Relaxed surfaces of Pt5CoP (P4/mmm)

Miller indices refer to the conventional cell with roughly a = 3.9 Å, c = 6.8 Å. A slab's termination, or an adsorbate's site, needn't be the most stable one. Unless it was free, the lattice is the bulk crystal's, which may come from another functional.

A (001) slab (8 Co, 8 P and 40 Pt atoms), relaxed in r2SCAN:
56
Lattice="7.7554 0 0 0 7.7654 0 0 0 28.0667" pbc="T T F"
P 3.878 0 7.417
P 0 3.883 7.417
Pt 1.898 0 8.622
Pt 5.858 0 8.622
Pt 0 1.898 8.617
Pt 3.878 1.984 8.617
Pt 1.98 3.883 8.622
Pt 5.776 3.883 8.622
Pt 3.878 5.781 8.617
Pt 0 5.867 8.617
Co 1.939 1.941 10.529
Co 5.817 1.941 10.529
Co 1.939 5.824 10.529
Co 5.817 5.824 10.529
Pt 0 0 10.588
Pt 3.878 0 10.593
Pt 0 3.883 10.593
Pt 3.878 3.883 10.588
Pt 1.942 0 12.571
Pt 5.813 0 12.571
Pt 0 1.947 12.571
Pt 3.878 1.936 12.571
Pt 1.935 3.883 12.571
Pt 5.82 3.883 12.571
Pt 0 5.819 12.571
Pt 3.878 5.829 12.571
P 0 0 14.033
P 3.878 0 14.033
P 0 3.883 14.033
P 3.878 3.883 14.033
Pt 1.942 0 15.496
Pt 5.813 0 15.496
Pt 0 1.947 15.495
Pt 3.878 1.936 15.495
Pt 1.935 3.883 15.496
Pt 5.82 3.883 15.496
Pt 0 5.819 15.495
Pt 3.878 5.829 15.495
Pt 0 0 17.479
Pt 3.878 0 17.474
Co 1.939 1.941 17.537
Co 5.817 1.941 17.537
Pt 0 3.883 17.474
Pt 3.878 3.883 17.479
Co 1.939 5.824 17.537
Co 5.817 5.824 17.537
Pt 1.898 0 19.445
Pt 5.858 0 19.445
Pt 0 1.898 19.45
Pt 3.878 1.984 19.45
Pt 1.98 3.883 19.445
Pt 5.776 3.883 19.445
Pt 3.878 5.781 19.45
Pt 0 5.867 19.45
P 3.878 0 20.65
P 0 3.883 20.65

A (001) slab with H2O added as an adsorbate (8 Co, 2 H, 1 O, 8 P and 40 Pt atoms), relaxed in r2SCAN with the first 30 atoms held:
59
Lattice="7.7554 0 0 0 7.7654 0 0 0 28.0667" pbc="T T F"
P 3.878 0 6.167
P 0 3.883 6.167
Pt 1.898 0 7.372
Pt 5.858 0 7.372
Pt 0 1.898 7.367
Pt 3.878 1.984 7.367
Pt 1.98 3.883 7.372
Pt 5.776 3.883 7.372
Pt 3.878 5.781 7.367
Pt 0 5.867 7.367
Pt 0 0 9.338
Pt 3.878 0 9.343
Co 1.939 1.941 9.279
Co 5.817 1.941 9.279
Pt 0 3.883 9.343
Pt 3.878 3.883 9.338
Co 1.939 5.824 9.279
Co 5.817 5.824 9.279
Pt 1.942 0 11.321
Pt 5.813 0 11.321
Pt 0 1.947 11.321
Pt 3.878 1.936 11.321
Pt 1.935 3.883 11.321
Pt 5.82 3.883 11.321
Pt 0 5.819 11.321
Pt 3.878 5.829 11.321
P 0 0 12.783
P 3.878 0 12.783
P 0 3.883 12.783
P 3.878 3.883 12.783
Pt 0 1.946 14.24
Pt 3.878 1.936 14.248
Pt 1.936 3.882 14.247
Pt 5.82 3.882 14.247
Pt 3.878 5.829 14.244
Pt 1.941 7.764 14.243
Pt 5.814 7.764 14.243
Pt 0 5.814 14.262
Pt 0 0.016 16.229
Pt 3.878 0 16.217
Pt 0 3.858 16.231
Pt 3.878 3.887 16.23
Co 1.939 1.946 16.29
Co 5.817 1.946 16.29
Co 1.937 5.824 16.284
Co 5.819 5.824 16.284
Pt 1.903 0.002 18.184
Pt 5.852 0.002 18.184
Pt 0 1.905 18.232
Pt 3.878 1.989 18.198
Pt 1.981 3.893 18.2
Pt 5.774 3.893 18.2
Pt 3.878 5.786 18.201
Pt 0 5.878 18.193
P 3.878 0.006 19.404
P 0 3.913 19.403
H 0.759 0.313 20.803
H 6.997 0.313 20.803
O 0 0.874 21.003

A (001) slab with NH3 added as an adsorbate (8 Co, 3 H, 1 N, 8 P and 40 Pt atoms, net moment 0.1 μB), relaxed in r2SCAN with the first 30 atoms held:
60
Lattice="7.7554 0 0 0 7.7654 0 0 0 28.0667" pbc="T T F"
P 3.878 0 6.167
P 0 3.883 6.167
Pt 1.898 0 7.372
Pt 5.858 0 7.372
Pt 0 1.898 7.367
Pt 3.878 1.984 7.367
Pt 1.98 3.883 7.372
Pt 5.776 3.883 7.372
Pt 3.878 5.781 7.367
Pt 0 5.867 7.367
Pt 0 0 9.338
Pt 3.878 0 9.343
Co 1.939 1.941 9.279
Co 5.817 1.941 9.279
Pt 0 3.883 9.343
Pt 3.878 3.883 9.338
Co 1.939 5.824 9.279
Co 5.817 5.824 9.279
Pt 1.942 0 11.321
Pt 5.813 0 11.321
Pt 0 1.947 11.321
Pt 3.878 1.936 11.321
Pt 1.935 3.883 11.321
Pt 5.82 3.883 11.321
Pt 0 5.819 11.321
Pt 3.878 5.829 11.321
P 0 0 12.783
P 3.878 0 12.783
P 0 3.883 12.783
P 3.878 3.883 12.783
Pt 0 1.939 14.213
Pt 3.878 1.942 14.248
Pt 3.878 5.818 14.231
Pt 1.94 7.758 14.234
Pt 5.815 7.758 14.234
Pt 1.93 3.879 14.257
Pt 5.825 3.879 14.257
Pt 0 5.803 14.31
Pt 0 0.082 16.228
Pt 3.878 3.902 16.24
Pt 3.878 7.759 16.195
Co 1.957 1.951 16.291
Co 5.799 1.951 16.291
Pt 0 3.743 16.274
Co 1.928 5.824 16.271
Co 5.828 5.824 16.271
Pt 1.928 0.01 18.145
Pt 5.828 0.01 18.145
Pt 0 5.911 18.141
Pt 3.878 2.011 18.203
Pt 1.982 3.926 18.218
Pt 5.774 3.926 18.218
Pt 3.878 5.8 18.203
Pt 0 1.923 18.373
P 3.878 0.021 19.408
P 0 4.042 19.438
H 0 0.096 20.433
N 0 1.111 20.455
H 0.829 1.439 20.937
H 6.927 1.439 20.937
